Relaxed point defects in RhMg2Te3 (P63/mmc)

Each is one defect in a periodic cell, named by the atoms that it adds and removes. Nearby atoms may have rearranged, and its site needn't be the most stable one. Unless it was free, the lattice is the bulk crystal's, which may come from another functional.

One Mg vacancy (Mg27Rh14Te42, net moment 10 μB), relaxed in r2SCAN:
83
Lattice="-8.4759 -7.3404 0 10.5949 -3.6702 0 0 0 18.7589" pbc="T T T"
Rh -4.29 -7.374 0.061
Rh 0.055 -7.368 0.061
Rh -2.122 -3.608 0.061
Te -2.119 -8.609 1.28
Te 2.153 -8.639 1.268
Te -4.277 -4.871 1.28
Te 0.039 -4.871 1.28
Te 4.238 -4.894 1.293
Te 8.524 -4.826 1.268
Te 2.037 -1.215 1.268
Mg 0.051 -7.412 2.992
Mg 4.239 -7.377 3.039
Mg -4.326 -7.348 2.992
Mg 2.087 -3.652 3.039
Mg 6.389 -3.651 3.039
Mg -2.082 -3.59 2.992
Te -2.119 -6.117 4.527
Te -0.047 -9.764 4.742
Te -6.313 -6.088 4.742
Te 2.124 -6.149 4.686
Te 6.382 -6.096 4.686
Te 0.003 -2.499 4.742
Te 4.208 -2.436 4.686
Mg 0 0 6.128
Mg -0.072 -7.355 6.346
Mg -4.214 -7.271 6.346
Mg -2.07 -3.725 6.346
Mg 4.273 -7.372 6.391
Mg 2.075 -3.685 6.391
Mg 6.366 -3.624 6.391
Te 4.238 -4.894 8.039
Te 2.093 -8.593 8.082
Te -2.17 -8.506 8.107
Te -0.024 -4.966 8.107
Te -4.163 -4.878 8.107
Te 8.514 -4.902 8.082
Te 2.107 -1.186 8.082
Rh 4.229 -7.342 9.319
Rh 2.122 -3.662 9.319
Rh 6.363 -3.677 9.319
Rh -0.006 -7.352 9.412
Rh -4.245 -7.329 9.412
Rh -2.106 -3.67 9.412
Rh 0 0 9.383
Te -0.005 -9.797 10.65
Te -6.363 -6.108 10.65
Te -2.119 -6.117 10.721
Te 2.143 -6.109 10.674
Te 6.338 -6.1 10.674
Te 4.232 -2.472 10.674
Te 0.011 -2.446 10.65
Mg -4.256 -7.366 12.363
Mg 0.031 -7.343 12.363
Mg 4.237 -7.321 12.365
Mg 2.136 -3.679 12.365
Mg 6.341 -3.681 12.365
Mg -2.132 -3.642 12.363
Mg 0 0 12.351
Te -2.113 -8.573 14.081
Te 2.124 -8.567 14.077
Te -4.249 -4.894 14.081
Te 0.005 -4.884 14.081
Te 8.476 -4.888 14.077
Te 2.114 -1.226 14.077
Te 4.238 -4.894 14.158
Mg 4.227 -7.352 15.779
Mg -4.207 -7.34 15.769
Mg -0.016 -7.314 15.769
Mg -2.134 -3.698 15.769
Mg 2.115 -3.655 15.779
Mg 6.372 -3.674 15.779
Mg 0 0 15.756
Te 0.008 -9.762 17.464
Te -6.34 -6.137 17.464
Te -2.119 -6.117 17.536
Te 2.106 -6.135 17.512
Te 6.379 -6.12 17.512
Te -0.026 -2.452 17.464
Te 4.229 -2.426 17.512
Rh 4.212 -7.359 18.732
Rh 6.386 -3.684 18.732
Rh 2.116 -3.638 18.732
Rh 0 0 18.675
